Relaxed structures from a DFT study of CH3CHCHC adsorbed on Mo(110)

They can include metastable forms and reference structures, such as a clean host or a free molecule. Learned potentials proposed many of the starting structures, and made any amorphous part.

A slab (C4H5Mo64), relaxed in rev-vdW-DF2 with the first 32 atoms held:
73
Lattice="10.9074 0 0 -3.6358 10.2836 0 0 0 25" pbc="T T F"
Mo 0 0 6
Mo 2.727 0 6
Mo 5.454 0 6
Mo 8.181 0 6
Mo -0.909 2.571 6
Mo 1.818 2.571 6
Mo 4.545 2.571 6
Mo 7.272 2.571 6
Mo -1.818 5.142 6
Mo 0.909 5.142 6
Mo 3.636 5.142 6
Mo 6.363 5.142 6
Mo -2.727 7.713 6
Mo 0 7.713 6
Mo 2.727 7.713 6
Mo 5.454 7.713 6
Mo 0.909 1.285 8.226
Mo 3.636 1.285 8.226
Mo 6.363 1.285 8.226
Mo 9.089 1.285 8.226
Mo 0 3.856 8.226
Mo 2.727 3.856 8.226
Mo 5.454 3.856 8.226
Mo 8.181 3.856 8.226
Mo -0.909 6.427 8.226
Mo 1.818 6.427 8.226
Mo 4.545 6.427 8.226
Mo 7.272 6.427 8.226
Mo -1.818 8.998 8.226
Mo 0.909 8.998 8.226
Mo 3.636 8.998 8.226
Mo 6.363 8.998 8.226
Mo 0.908 5.14 10.449
Mo 6.381 5.164 10.435
Mo -0.922 10.248 10.43
Mo 5.439 0.004 10.486
Mo 8.17 0.001 10.459
Mo 1.817 2.554 10.472
Mo 4.532 2.554 10.458
Mo 7.266 2.575 10.469
Mo 9.997 2.568 10.453
Mo -1.81 5.143 10.451
Mo 3.657 5.136 10.477
Mo 0.003 7.712 10.462
Mo 2.733 7.711 10.465
Mo 5.453 7.72 10.465
Mo 8.181 7.707 10.476
Mo 7.265 10.281 10.471
Mo 6.442 1.239 12.625
Mo 0.916 1.271 12.583
Mo 9.077 1.287 12.617
Mo 8.225 3.837 12.602
Mo -0.038 3.865 12.603
Mo 2.669 3.866 12.61
Mo -0.879 6.426 12.603
Mo 1.815 6.411 12.603
Mo 7.305 6.423 12.589
Mo -1.788 9.018 12.602
Mo 0.903 9.033 12.609
Mo 3.635 8.979 12.619
Mo 6.352 9.002 12.587
Mo 3.662 1.33 12.71
Mo 5.544 3.888 12.658
Mo 4.483 6.39 12.653
C 4.088 2.908 13.975
C 5.186 5.073 14.642
H 4.216 5.673 14.646
C 4.964 3.644 14.824
H 6.808 6.548 14.957
C 6.287 5.708 15.474
H 5.607 3.129 15.551
H 7.051 4.968 15.752
H 5.879 6.163 16.393

A slab (C4H5Mo64), relaxed in rev-vdW-DF2 with the first 32 atoms held:
73
Lattice="10.9074 0 0 -3.6358 10.2836 0 0 0 25" pbc="T T F"
Mo 0 0 6
Mo 2.727 0 6
Mo 5.454 0 6
Mo 8.181 0 6
Mo -0.909 2.571 6
Mo 1.818 2.571 6
Mo 4.545 2.571 6
Mo 7.272 2.571 6
Mo -1.818 5.142 6
Mo 0.909 5.142 6
Mo 3.636 5.142 6
Mo 6.363 5.142 6
Mo -2.727 7.713 6
Mo 0 7.713 6
Mo 2.727 7.713 6
Mo 5.454 7.713 6
Mo 0.909 1.285 8.226
Mo 3.636 1.285 8.226
Mo 6.363 1.285 8.226
Mo 9.089 1.285 8.226
Mo 0 3.856 8.226
Mo 2.727 3.856 8.226
Mo 5.454 3.856 8.226
Mo 8.181 3.856 8.226
Mo -0.909 6.427 8.226
Mo 1.818 6.427 8.226
Mo 4.545 6.427 8.226
Mo 7.272 6.427 8.226
Mo -1.818 8.998 8.226
Mo 0.909 8.998 8.226
Mo 3.636 8.998 8.226
Mo 6.363 8.998 8.226
Mo 0.021 0.01 10.444
Mo 3.624 5.111 10.435
Mo -0.001 7.716 10.45
Mo 5.451 0.001 10.451
Mo 1.815 2.565 10.468
Mo 4.543 2.569 10.465
Mo 7.272 2.57 10.459
Mo 9.996 2.567 10.461
Mo 0.909 5.136 10.456
Mo 6.352 5.14 10.482
Mo 9.084 5.138 10.455
Mo -2.73 7.724 10.473
Mo 2.73 7.698 10.47
Mo 5.441 7.701 10.472
Mo -0.904 10.282 10.467
Mo 4.557 10.276 10.475
Mo 0.899 1.298 12.582
Mo 3.647 1.287 12.604
Mo 6.362 1.282 12.606
Mo 9.088 1.292 12.6
Mo 8.192 3.845 12.616
Mo 0.007 3.852 12.601
Mo 2.754 3.865 12.594
Mo 5.454 3.889 12.616
Mo -0.881 6.397 12.59
Mo 1.803 6.42 12.585
Mo 7.382 6.389 12.646
Mo -1.786 8.983 12.641
Mo 0.888 8.999 12.602
Mo 4.557 6.449 12.679
Mo 3.527 9.044 12.663
Mo 6.368 8.978 12.662
C 4.871 8.039 13.969
H 7.203 6.834 14.627
C 7.234 7.982 14.587
C 5.905 8.517 14.817
H -1.545 8.652 14.813
C -2.508 8.527 15.386
H 5.758 9.334 15.533
H -2.752 9.506 15.82
H -2.212 7.834 16.192

A slab (C4H5Mo64), relaxed in rev-vdW-DF2 with the first 32 atoms held:
73
Lattice="10.9074 0 0 -3.6358 10.2836 0 0 0 25" pbc="T T F"
Mo 0 0 6
Mo 2.727 0 6
Mo 5.454 0 6
Mo 8.181 0 6
Mo -0.909 2.571 6
Mo 1.818 2.571 6
Mo 4.545 2.571 6
Mo 7.272 2.571 6
Mo -1.818 5.142 6
Mo 0.909 5.142 6
Mo 3.636 5.142 6
Mo 6.363 5.142 6
Mo -2.727 7.713 6
Mo 0 7.713 6
Mo 2.727 7.713 6
Mo 5.454 7.713 6
Mo 0.909 1.285 8.226
Mo 3.636 1.285 8.226
Mo 6.363 1.285 8.226
Mo 9.089 1.285 8.226
Mo 0 3.856 8.226
Mo 2.727 3.856 8.226
Mo 5.454 3.856 8.226
Mo 8.181 3.856 8.226
Mo -0.909 6.427 8.226
Mo 1.818 6.427 8.226
Mo 4.545 6.427 8.226
Mo 7.272 6.427 8.226
Mo -1.818 8.998 8.226
Mo 0.909 8.998 8.226
Mo 3.636 8.998 8.226
Mo 6.363 8.998 8.226
Mo 8.178 0 10.45
Mo 4.542 2.547 10.444
Mo -2.702 7.734 10.435
Mo 0.005 0.002 10.456
Mo 2.731 0.005 10.468
Mo -0.907 2.578 10.456
Mo 1.821 2.574 10.461
Mo 7.26 2.57 10.473
Mo 0.91 5.142 10.459
Mo 3.647 5.133 10.475
Mo -1.82 5.152 10.482
Mo 6.369 5.158 10.472
Mo 0.001 7.715 10.465
Mo 2.725 7.715 10.451
Mo 5.468 7.714 10.47
Mo 1.821 10.28 10.467
Mo 0.916 1.28 12.601
Mo 3.62 1.29 12.582
Mo 6.387 1.26 12.641
Mo 9.127 1.269 12.59
Mo 0.013 3.849 12.616
Mo 8.253 3.765 12.646
Mo 2.719 3.855 12.6
Mo -0.94 6.416 12.616
Mo 1.821 6.428 12.606
Mo -1.817 8.969 12.594
Mo 0.911 8.987 12.604
Mo 3.628 9.017 12.602
Mo 6.365 9.014 12.585
Mo 5.473 3.857 12.661
Mo 7.255 6.407 12.68
Mo 4.465 6.514 12.663
C 5.861 5.581 13.968
C 6.697 3.37 14.587
H 7.77 3.779 14.627
H 6.763 1.137 14.815
C 5.752 4.446 14.816
C 6.568 2.089 15.386
H 4.931 4.316 15.531
H 5.564 1.999 15.823
H 7.321 2.038 16.191

A slab (C4H5Mo64), relaxed in rev-vdW-DF2 with the first 32 atoms held:
73
Lattice="10.9074 0 0 -3.6358 10.2836 0 0 0 25" pbc="T T F"
Mo 0 0 6
Mo 2.727 0 6
Mo 5.454 0 6
Mo 8.181 0 6
Mo -0.909 2.571 6
Mo 1.818 2.571 6
Mo 4.545 2.571 6
Mo 7.272 2.571 6
Mo -1.818 5.142 6
Mo 0.909 5.142 6
Mo 3.636 5.142 6
Mo 6.363 5.142 6
Mo -2.727 7.713 6
Mo 0 7.713 6
Mo 2.727 7.713 6
Mo 5.454 7.713 6
Mo 0.909 1.285 8.226
Mo 3.636 1.285 8.226
Mo 6.363 1.285 8.226
Mo 9.089 1.285 8.226
Mo 0 3.856 8.226
Mo 2.727 3.856 8.226
Mo 5.454 3.856 8.226
Mo 8.181 3.856 8.226
Mo -0.909 6.427 8.226
Mo 1.818 6.427 8.226
Mo 4.545 6.427 8.226
Mo 7.272 6.427 8.226
Mo -1.818 8.998 8.226
Mo 0.909 8.998 8.226
Mo 3.636 8.998 8.226
Mo 6.363 8.998 8.226
Mo 9.982 2.535 10.424
Mo 0.899 5.126 10.447
Mo 2.742 7.746 10.426
Mo 5.451 0.006 10.468
Mo 1.801 2.577 10.48
Mo 4.531 2.577 10.466
Mo 7.262 2.567 10.472
Mo 6.36 5.139 10.456
Mo 9.091 5.13 10.477
Mo 3.623 5.15 10.474
Mo -2.723 7.706 10.457
Mo 0.027 7.707 10.48
Mo 5.462 7.713 10.452
Mo -3.631 10.282 10.458
Mo -0.896 10.278 10.468
Mo 4.547 10.279 10.474
Mo 0.904 1.31 12.611
Mo 3.626 1.296 12.59
Mo 6.36 1.288 12.595
Mo 9.118 1.298 12.601
Mo 2.783 3.833 12.636
Mo 8.177 3.843 12.591
Mo 5.438 3.863 12.615
Mo -0.948 6.402 12.621
Mo 4.59 6.42 12.598
Mo 7.247 6.426 12.604
Mo -1.842 8.975 12.567
Mo 3.671 9.008 12.577
Mo 6.378 8.997 12.608
Mo 0.025 3.868 12.69
Mo 1.879 6.491 12.665
Mo 0.912 8.944 12.719
C 0.519 5.378 13.986
H 0.107 9.343 14.573
C 1.447 6.078 14.809
C 1.539 7.552 14.767
H 2.474 7.908 15.218
C 0.363 8.406 15.199
H -0.57 7.83 15.272
H 2.163 5.546 15.45
H 0.58 8.885 16.169

A slab (C4H5Mo64), relaxed in rev-vdW-DF2 with the first 32 atoms held:
73
Lattice="10.9074 0 0 -3.6358 10.2836 0 0 0 25" pbc="T T F"
Mo 0 0 6
Mo 2.727 0 6
Mo 5.454 0 6
Mo 8.181 0 6
Mo -0.909 2.571 6
Mo 1.818 2.571 6
Mo 4.545 2.571 6
Mo 7.272 2.571 6
Mo -1.818 5.142 6
Mo 0.909 5.142 6
Mo 3.636 5.142 6
Mo 6.363 5.142 6
Mo -2.727 7.713 6
Mo 0 7.713 6
Mo 2.727 7.713 6
Mo 5.454 7.713 6
Mo 0.909 1.285 8.226
Mo 3.636 1.285 8.226
Mo 6.363 1.285 8.226
Mo 9.089 1.285 8.226
Mo 0 3.856 8.226
Mo 2.727 3.856 8.226
Mo 5.454 3.856 8.226
Mo 8.181 3.856 8.226
Mo -0.909 6.427 8.226
Mo 1.818 6.427 8.226
Mo 4.545 6.427 8.226
Mo 7.272 6.427 8.226
Mo -1.818 8.998 8.226
Mo 0.909 8.998 8.226
Mo 3.636 8.998 8.226
Mo 6.363 8.998 8.226
Mo 7.243 2.529 10.422
Mo 9.078 5.133 10.445
Mo 0.023 7.742 10.425
Mo 2.719 0.013 10.455
Mo 1.803 2.58 10.457
Mo 4.533 2.572 10.463
Mo 9.978 2.57 10.468
Mo 3.632 5.146 10.464
Mo 6.366 5.134 10.479
Mo 0.896 5.164 10.485
Mo -2.711 7.699 10.481
Mo 2.745 7.708 10.469
Mo 5.469 7.7 10.473
Mo -3.636 10.283 10.457
Mo 1.816 10.28 10.465
Mo 4.547 10.273 10.466
Mo 0.893 1.302 12.609
Mo 3.634 1.304 12.599
Mo 6.37 1.278 12.594
Mo 9.086 1.282 12.604
Mo 0.039 3.842 12.634
Mo 8.11 3.78 12.622
Mo 2.711 3.862 12.607
Mo 5.439 3.854 12.597
Mo 4.564 6.423 12.617
Mo -1.821 9.047 12.589
Mo 0.922 9.035 12.562
Mo 3.654 8.994 12.608
Mo 6.379 8.977 12.605
Mo 1.853 6.412 12.653
Mo 7.323 6.422 12.706
Mo -0.826 6.541 12.671
C 8.807 5.29 13.904
C -0.81 5.266 14.508
H -0.301 4.259 14.69
C 0.02 6.429 14.799
H 1.062 6.134 15.042
H -1.532 7.804 15.478
H 0.113 8.486 15.515
C -0.475 7.569 15.672
H -0.381 7.289 16.738
